Relaxed structures: amorphous Zn41Mg30Ge19Sn10 oxide

A learned potential made each cell by melting and quenching, and DFT then relaxed it at 0 K.

A cell of the glass, with its volume free (Ge8Mg13O55Sn4Zn18), relaxed in r2SCAN+rVV10:
98
Lattice="10.6382 0 0 0 10.6382 0 0 0 10.6382" pbc="T T T"
Zn 9.858 2.961 0.112
O 3.327 1.302 0.329
O 9.558 4.835 0.362
Mg 3.342 5.371 0.387
O 4.5 9.184 0.363
O 8.192 9.573 0.492
Mg 5.687 7.536 0.59
O 1.313 9.83 0.603
O 7.078 6.093 0.862
O 0.495 1.811 1.074
O 2.666 3.668 1.185
Ge 1.895 0.698 1.253
O 8.363 1.913 1.395
O 1.64 6.113 1.375
Zn 0.705 8.054 1.367
Ge 6.591 1.984 1.482
O 5.685 3.477 1.542
O 4.478 6.324 1.589
O 9.485 7.487 1.937
Zn 5.005 9.817 2.231
Mg 3.916 2.399 2.288
O 6.381 8.405 2.257
Mg 6.025 5.311 2.393
Sn 8.258 8.991 2.412
O 5.54 1.011 2.48
Zn 9.865 1.496 2.618
Sn 1.733 4.538 2.723
Zn 9.188 5.764 2.742
Mg 3.279 7.324 2.746
O 2.568 0.832 2.864
O 1.595 8.465 3.066
O 9.503 10.304 3.241
O 10.491 4.409 3.251
O 7.677 4.913 3.581
O 4.142 8.872 3.686
O 2.938 3.353 3.874
O 2.464 5.97 4.022
Zn 2.538 9.849 4.098
O 0.013 1.943 4.296
Zn 1.001 7.166 4.267
O 5.377 5.977 4.366
Zn 5.674 7.96 4.439
O 7.641 8.625 4.412
O 9.926 6.69 4.674
Zn 10.413 0.093 4.949
Zn 3.833 4.8 4.935
Mg 1.966 1.991 4.972
Zn 9.891 3.58 4.964
O 5.554 3.389 5.147
Ge 8.834 7.827 5.35
Sn 6.842 4.974 5.398
O 1.638 0.042 5.582
O 5.891 0.486 5.713
Ge 5.2 2.066 6.255
O 8.52 4.08 6.336
O 9.752 9.042 6.288
O 3.489 1.841 6.358
O 7.916 6.748 6.361
O 5.436 8.291 6.432
O 0.749 3.295 6.483
O 9.188 1.075 6.7
O 3.038 5.003 6.843
Ge 5.715 9.912 6.965
O 5.931 5.461 7.184
Mg 2.704 0.219 7.303
O 0.383 6.039 7.34
Mg 9.11 5.66 7.449
Ge 8.939 10.157 7.429
Ge 1.413 4.603 7.45
O 6.119 2.336 7.721
Mg 8.031 2.742 7.752
Mg 6.673 7.317 7.783
O 7.308 9.564 7.801
Zn 0.098 1.942 7.866
O 2.192 9.106 8.241
O 4.56 10.405 8.192
Sn 4.325 5.65 8.3
Zn 1.227 7.488 8.349
O 1.672 1.271 8.685
O 8.343 6.695 9.026
O 9.684 9.974 8.99
O 9.258 2.07 9.167
O 1.204 4.135 9.16
O 5.33 7.207 9.205
O 7.463 4.114 9.262
O 2.79 6.505 9.315
Zn 3.656 8.45 9.393
Zn 0.991 10.181 9.378
Mg 5.824 3.102 9.516
O 4.155 4.08 9.534
Mg 2.506 2.783 9.909
O 0.247 7.541 10.045
Zn 4.795 0.231 10.128
Zn 9.122 8.256 10.101
Mg 8.381 0.639 10.269
Ge 8.029 5.414 10.26
O 6.385 1.384 10.403
Zn 0.619 5.669 10.389

A cell of the glass, with its volume free (Ge8Mg13O57Sn5Zn18), relaxed in r2SCAN+rVV10:
101
Lattice="10.6977 0 0 0 10.6977 0 0 0 10.6977" pbc="T T T"
Zn 3.425 0.598 0.141
Zn 1.979 3.037 0.228
O 10.595 6.637 0.209
Ge 7.079 10.641 0.151
O 6.67 8.938 0.259
O 5.687 4.596 0.455
Zn 9.307 8.127 0.497
O 1.685 1.154 0.809
O 3.583 9.419 0.753
O 2.614 6.498 0.907
O 0.229 9.269 0.909
O 9.159 4.018 1.096
Sn 4.521 6.032 1.25
Mg 0.198 5.023 1.36
O 4.293 2.162 1.519
Zn 7.233 4.454 1.693
Mg 1.183 7.672 1.659
O 7.093 0.502 1.836
O 9.943 0.995 1.782
O 1.44 3.655 2.005
Zn 6.847 7.987 2.038
O 8.693 8.427 2.376
Ge 3.802 9.037 2.423
O 7.332 6.139 2.51
O 4.959 7.671 2.494
Zn 9.911 9.866 2.551
Sn 5.514 1.345 2.783
Mg 8.483 1.679 2.829
Mg 0.774 1.956 2.77
Zn 3.18 3.406 2.827
O 6.954 2.913 2.906
O 0.125 6.361 2.893
O 4.253 4.984 2.971
O 2.298 8.515 3.153
O 4.451 10.396 3.329
Zn 8.953 6.648 3.394
O 9.857 2.611 3.893
O 2.326 2.109 4.195
Zn 1.248 6.168 4.337
O 0.021 10.078 4.274
O 8.105 0.381 4.561
Zn 6.42 3.605 4.643
O 5.315 1.904 4.681
Zn 4.249 5.918 4.665
Mg 1.652 9.162 4.893
O 2.498 5.17 5.335
Zn 3.493 0.931 5.355
O 5.961 5.256 5.397
Ge 9.477 10.43 5.446
Zn 1.8 3.409 5.5
O 8.727 6.271 5.453
Ge 9.442 2.73 5.554
O 6.652 8.021 5.634
Mg 6.599 0.823 5.721
O 1.128 7.533 5.744
O 3.916 7.472 5.924
O 7.784 2.952 6.072
Ge 7.105 6.368 6.144
O 4.988 10.272 6.078
O 10.58 3.891 6.205
O 2.067 10.437 6.309
O 10.012 1.201 6.397
Zn 10.106 7.223 6.448
Ge 5.178 8.552 6.412
O 9.312 9.146 6.625
Mg 2.431 6.483 6.983
O 4.099 1.814 7.113
Mg 1.04 0.99 7.417
O 1.814 2.822 7.535
O 6.893 0.815 7.631
O 0.313 6.064 7.876
O 6.79 6.285 7.876
O 3.433 4.982 8.043
Zn 1.968 9.336 7.97
Sn 5.049 0.284 8.145
Mg 7.227 2.718 8.052
Ge 3.699 3.224 8.148
Sn 0.349 4.068 8.206
O 5.436 8.841 8.184
O 5.519 3.483 8.525
Zn 9.225 9.616 8.489
O 2.513 7.654 8.635
O 9.054 4.296 8.838
O 0.403 10.367 8.779
Mg 5.279 5.39 8.87
O 3.362 10.374 8.998
Zn 9.552 6.254 9.249
Mg 6.707 7.764 9.318
O 8.662 7.924 9.324
O 10.368 2.199 9.654
Mg 3.932 8.481 9.746
O 3.479 2.577 9.795
Zn 1.691 6.392 9.841
O 1.1 4.486 9.994
O 5.605 0.682 10.144
O 7.464 2.457 10.116
O 5.066 6.905 10.146
O 8.697 10.625 10.119
Ge 9.015 3.176 10.287
Mg 5.412 2.775 10.492
Sn 0.043 0.372 10.685

A cell of the glass, with its volume free (Ge9Mg13O57Sn4Zn18), relaxed in r2SCAN+rVV10:
101
Lattice="10.6979 0 0 0 10.6979 0 0 0 10.6979" pbc="T T T"
Mg 4.59 5.556 0.001
O 9.71 4.005 0.191
O 5.435 9.733 0.204
Zn 7.764 4.689 0.266
O 3.22 7.097 0.402
O 10.48 7.434 0.356
Mg 7.43 9.809 0.429
O 1.584 10.032 0.532
Ge 10.69 0.132 0.645
Mg 1.546 8.1 0.843
O 6.902 2.834 1.001
O 9.336 9.895 1.049
O 3.806 1.709 1.097
O 6.176 5.461 1.132
Zn 4.525 8.433 1.192
Ge 2.357 3.584 1.516
O 3.807 4.536 1.62
O 1.26 5.033 1.573
Zn 5.197 0.401 1.695
Ge 10.224 4.707 1.736
Zn 9.115 7.762 1.74
O 0.453 1.359 1.834
O 8.737 5.678 1.938
O 7.297 8.411 1.895
Mg 2.383 0.534 2.14
O 6.988 0.447 2.231
Mg 5.579 3.847 2.226
Mg 2.911 6.138 2.417
Zn 8.024 2.032 2.515
Zn 6.487 6.807 2.489
O 3.791 9.915 2.596
O 4.548 7.283 2.845
O 1.809 7.816 2.775
O 9.705 3.345 2.864
O 2.068 2.705 3.007
Zn 7.983 9.791 3.204
O 9.552 8.458 3.543
Ge 0.153 1.818 3.613
O 7.085 3.578 3.744
O 10.502 5.591 3.712
O 9.26 1.065 3.874
O 1.417 0.371 4.039
O 4.558 3.324 4.048
Sn 3.483 8.506 4.041
Sn 8.646 4.897 4.085
Sn 0.386 7.412 4.213
O 2.524 5.539 4.255
O 7.329 6.422 4.266
Sn 2.601 3.621 4.81
O 0.606 2.81 5.055
Ge 5.941 3.189 5.138
O 7.413 9.792 5.112
O 1.911 8.11 5.35
Zn 8.281 8.097 5.372
O 3.812 10.083 5.414
Mg 8.281 0.822 5.525
Ge 2.256 0.362 5.615
O 6.429 1.628 5.687
Zn 5.999 6.369 5.74
O 4.394 7.447 5.698
O 3.01 1.903 5.941
Mg 5.776 10.507 5.922
O 8.92 4.374 5.981
O 10.094 7.422 6.026
Mg 2.805 6.287 6.096
O 5.829 4.473 6.331
Zn 10.054 2.891 6.646
O 2.805 4.428 6.658
O 7.367 7.111 6.907
O 1.36 10.396 6.931
Zn 8.897 5.962 7.036
O 9.26 1.237 7.062
Mg 0.79 8.454 7.062
Zn 4.016 8.789 7.071
O 5.745 9.565 7.64
Zn 2.392 2.856 7.653
O 1.901 6.886 7.82
O 0.542 3.55 8.091
Zn 0.827 5.396 8.176
Zn 5.596 4.574 8.273
Zn 6.521 7.875 8.471
Mg 9.286 0.174 8.612
O 9.785 6.227 8.713
O 10.49 9.119 8.683
O 2.868 1.39 8.823
O 3.192 9.224 8.756
O 5.134 6.479 8.928
Mg 1.668 10.509 8.968
Zn 3.301 7.302 9.125
O 7.195 3.744 9.198
Zn 4.851 10.34 9.183
O 5.325 1.552 9.547
Ge 9.651 7.79 9.525
O 4.188 3.955 9.551
O 8 8.374 9.685
O 0.029 0.932 9.759
O 7.875 0.751 9.869
Mg 0.158 2.875 9.85
Ge 6.921 2.189 10.016
Ge 3.72 2.315 10.067
O 1.968 2.994 10.635

A cell of the glass, with its volume free (Ge8Mg13O54Sn4Zn17), relaxed in r2SCAN+rVV10:
96
Lattice="10.5047 0 0 0 10.5047 0 0 0 10.5047" pbc="T T T"
Zn 4.903 0.852 0.239
O 7.664 3.51 0.165
O 1.704 9.969 0.34
Zn 8.045 1.55 0.404
O 7.627 7.021 0.64
O 3.723 7.77 0.864
Mg 0.851 1.133 1.047
O 3.81 2.512 1.013
O 5.459 5.099 0.988
Ge 10.337 4.891 1.347
Ge 2.886 9.27 1.402
O 6.408 1.315 1.451
Zn 5.658 3.209 1.546
Mg 7.393 5.273 1.47
O 9.485 0.915 1.56
O 1.009 3.57 1.588
Zn 2.43 6.33 1.63
O 4.101 10.447 1.845
O 0.502 6.438 1.871
Mg 5.169 6.842 2.152
O 8.964 4.57 2.359
O 1.973 8.549 2.756
Mg 5.94 10.34 2.756
O 1.678 1.138 2.856
Mg 3.58 1.729 2.912
Zn 10.482 7.963 2.908
Ge 9.184 0.627 3.238
O 6.62 6.006 3.189
O 3.546 6.086 3.229
O 5.211 8.498 3.441
Mg 0.941 2.915 3.536
O 5.271 3.252 3.536
O 7.653 0.008 3.815
O 8.903 7.672 3.877
O 10.235 9.848 3.899
O 9.65 2.118 4.105
Zn 3.405 7.874 4.127
Zn 1.649 10.177 4.057
Mg 8.796 4.112 4.222
O 4.935 0.754 4.304
O 2.737 3.038 4.283
Ge 7.448 6.885 4.409
Sn 4.011 4.608 4.559
O 0.174 4.435 4.719
Ge 5.807 2.126 5.057
O 7.352 3.029 5.22
Mg 8.774 9.235 5.216
Zn 5.399 9.384 5.174
O 2.604 9.14 5.338
O 8.131 5.588 5.496
O 7.067 8.111 5.649
O 5.112 5.874 5.734
Zn 8.912 1.957 5.903
O 2.573 5.199 6.009
Mg 2.891 2.18 6.098
O 4.678 3.175 6.051
Ge 0.988 4.434 6.252
Zn 6.556 4.69 6.337
O 6.125 1.138 6.644
O 10.035 8.314 6.633
O 8.783 0.194 6.65
Zn 9.374 6.531 6.685
O 1.181 2.761 6.789
Zn 1.586 8.687 6.884
O 5.066 9.146 7.037
Zn 3.684 6.144 7.295
O 0.197 5.374 7.505
Mg 6.382 7.742 7.49
O 3.555 1.209 7.632
O 9.024 2.884 7.726
Ge 4.957 0.147 7.899
O 0.901 10.395 7.884
Zn 7.629 1.275 8.036
Mg 5.028 2.778 7.994
O 6.49 4.106 8.176
O 2.324 7.421 8.162
Sn 9.578 9.589 8.219
Mg 0.18 1.849 8.263
O 8.106 6.226 8.344
O 5.08 6.747 8.564
O 7.665 8.778 8.689
O 3.802 3.957 8.892
Sn 8.357 4.277 8.981
Zn 2.343 0.295 9.124
O 5.906 1.234 9.066
Mg 0.878 6.391 9.137
O 9.098 0.758 9.331
Zn 3.795 7.973 9.363
O 4.146 9.915 9.425
O 10.052 7.965 9.511
Zn 5.264 5.137 9.596
Ge 8.356 7.445 9.679
O 1.396 2.046 9.811
O 9.918 5.09 10.117
Sn 2.549 3.57 10.394
O 2.137 5.493 10.417

A cell of the glass, with its volume free (Ge8Mg13O57Sn5Zn18), relaxed in r2SCAN+rVV10:
101
Lattice="10.6024 0 0 0 10.6024 0 0 0 10.6024" pbc="T T T"
O 9.824 2.318 0.04
O 9.886 9.655 0.324
O 1.827 0.419 0.368
Ge 6.751 8.792 0.395
O 5.036 8.403 0.537
Mg 2.584 4.456 0.572
Sn 3.575 9.863 0.779
Zn 5.715 4.018 0.904
O 3.968 3.202 1.062
O 3.177 6.224 1.064
O 0.798 4.49 1.42
Ge 10.249 3.167 1.517
O 6.643 5.61 1.552
O 9.699 6.801 1.66
O 8.709 3.883 2.041
Zn 9.404 8.727 1.956
Zn 0.979 0.39 2.132
O 7.35 8.782 2.086
O 4.618 0.309 2.219
O 2.736 8.864 2.4
Ge 3.307 7.157 2.516
Zn 6.537 0.024 2.582
O 6.104 3.045 2.648
O 0.048 2.005 2.748
O 8.098 1.073 2.83
Mg 8.312 5.796 2.819
Zn 0.452 5.777 2.87
Mg 4.123 2.698 2.982
Ge 7.745 2.767 3.134
O 10.59 9.674 3.19
O 2.523 1.168 3.346
Zn 5.551 5.364 3.299
O 4.781 7.226 3.343
O 2 6.687 3.706
O 3.874 4.513 3.778
Mg 6.438 8.065 3.929
Ge 3.976 0.16 4.006
Mg 1.493 8.675 4.008
O 7.034 6.168 4.235
Zn 9.243 0.087 4.262
O 9.777 6.083 4.274
O 5.642 9.957 4.319
Zn 1.16 2.096 4.439
O 8.223 3.531 4.607
O 1.076 4.006 4.577
O 4.589 1.71 4.71
O 8.163 9.003 4.736
O 2.882 9.739 5.059
Sn 2.623 5.122 5.205
Zn 9.89 4.397 5.29
Mg 9.526 7.727 5.356
O 0.323 0.778 5.742
O 8.058 0.974 5.705
O 0.657 8.618 5.804
Zn 7.292 6.046 6.064
O 6.043 8.037 6.053
Sn 6.896 9.942 6.097
O 3.331 6.776 6.237
Ge 1.619 10.281 6.32
Zn 7.705 2.79 6.372
Sn 4.397 2.096 6.648
O 3.275 3.791 6.587
O 5.969 3.463 6.766
O 8.846 6.736 6.933
Ge 4.846 7.213 7.02
O 2.792 0.931 7.083
O 9.373 3.605 7.085
O 1.193 5.564 7.074
O 5.474 0.319 7.228
Mg 1.482 7.492 7.242
Mg 9.3 0.764 7.264
O 5.928 5.867 7.487
O 8.206 9.694 7.628
Zn 9.971 5.367 7.774
O 1.961 9.341 7.846
Mg 3.84 10.015 8.117
Zn 2.346 4.443 8.165
Ge 5.388 4.305 8.363
Zn 8.661 8.034 8.377
O 4.448 8.158 8.394
O 7.976 1.661 8.645
O 10.567 0.424 8.722
O 4.751 2.583 8.678
O 0.082 7.669 8.952
Mg 6.161 0.944 9.063
Zn 8.601 3.379 9.126
O 3.984 5.236 9.129
Zn 0.828 1.885 9.511
O 1.989 3.295 9.646
O 9.271 5.155 9.619
O 6.618 4.22 9.666
Sn 0.845 9.451 9.684
O 4.305 0.298 9.822
Mg 3.927 7.11 10.014
O 7.558 7.628 9.964
Mg 8.861 0.538 10.099
Zn 3.551 2.074 10.154
O 2.475 8.497 10.312
Mg 7.56 5.759 10.456
Zn 10.261 6.579 10.493
O 7.02 10.467 10.544

A cell of the glass, with its volume free (Ge9Mg13O57Sn4Zn18), relaxed in r2SCAN+rVV10:
101
Lattice="10.6928 0 0 0 10.6928 0 0 0 10.6928" pbc="T T T"
O 7.385 5.128 0
O 10.06 6.164 0.118
Ge 9.053 4.741 0.356
Sn 4.152 6.134 0.372
Zn 2.171 8.225 0.538
O 1.886 2.634 0.597
O 6.676 9.856 0.597
Zn 6.146 3.805 0.693
O 9.629 9.16 0.953
O 4.242 0.191 1.109
O 4.056 7.993 1.214
O 10.094 1.291 1.345
O 1.687 10.229 1.349
Zn 10.116 7.291 1.647
Sn 6.045 0.861 1.702
O 9.341 3.838 1.818
Ge 0.008 10.409 1.757
Mg 7.872 9.243 1.888
O 5.176 5.49 1.977
O 1.179 7.714 2.147
O 6.608 2.831 2.304
Mg 8.583 2.152 2.467
Zn 2 2.405 2.509
O 7.832 0.301 2.738
O 8.944 6.332 2.862
Mg 3.497 10.165 2.887
O 1.33 4.218 2.995
Zn 4.964 7.086 3.077
Zn 10.2 4.857 3.266
O 5.171 0.76 3.509
O 10.56 10.183 3.489
Mg 5.87 4.178 3.631
O 7.943 8.637 3.735
O 2.536 1.137 3.808
O 3.885 3.68 3.836
O 3.032 6.476 3.811
Ge 1.637 7.663 3.831
O 4.799 8.769 3.817
Ge 2.553 4.79 4.118
O 6.552 6.018 4.337
Ge 8.099 6.946 4.281
O 2.287 9.164 4.416
O 8.872 1.828 4.46
O 0.275 6.974 4.623
Sn 8.844 10.365 4.554
Zn 5.919 9.985 4.687
Sn 4.17 1.864 4.92
Mg 1.214 0.053 5.141
O 9.766 4.395 5.117
O 5.935 2.958 5.347
Ge 9.949 2.718 5.556
O 1.938 4.79 5.727
O 0.802 2.008 5.769
Zn 3.828 8.84 5.76
O 4.531 0.09 5.928
O 7.331 10.473 5.905
O 8.386 7.119 5.981
Mg 7.266 1.765 6.145
Zn 0.302 5.749 6.067
O 10.113 10.281 6.075
Zn 6.357 6.284 6.366
O 3.429 2.41 6.748
O 5.466 8.024 6.696
O 8.969 2.5 7.035
O 4.62 5.272 7.133
O 2.124 10.477 7.07
Mg 3.017 4.265 7.161
O 2.579 7.801 7.191
Zn 5.832 3.772 7.295
Mg 6.82 9.176 7.53
Zn 1.688 1.706 7.565
Zn 9.503 7.453 7.552
Zn 9.82 0.605 7.696
Mg 4.31 0.798 7.724
O 7.27 5.06 7.717
O 10.379 5.714 7.845
O 6.206 1.901 7.871
Zn 4.212 7.038 7.929
Mg 9.014 4.26 7.979
Ge 1.744 9.092 8.092
O 0.058 8.719 8.52
O 7.983 7.995 8.698
O 8.264 0.081 8.826
O 2.008 4.007 8.824
O 5.546 10.232 8.812
O 0.469 1.156 8.944
Ge 6.719 0.839 9.223
Zn 7.023 6.375 9.179
O 3.461 1.62 9.317
Mg 0.782 5.511 9.482
O 5.219 7.055 9.622
O 2.65 9.289 9.614
Mg 9.159 9.214 9.679
O 9.741 3.748 9.759
Ge 2.988 3.153 10.005
O 2.297 6.356 10.41
Mg 0.054 2.232 10.461
O 4.389 4.127 10.46
Zn 5.026 9.129 10.544
Zn 2.722 0.343 10.572
O 6.634 1.851 10.647
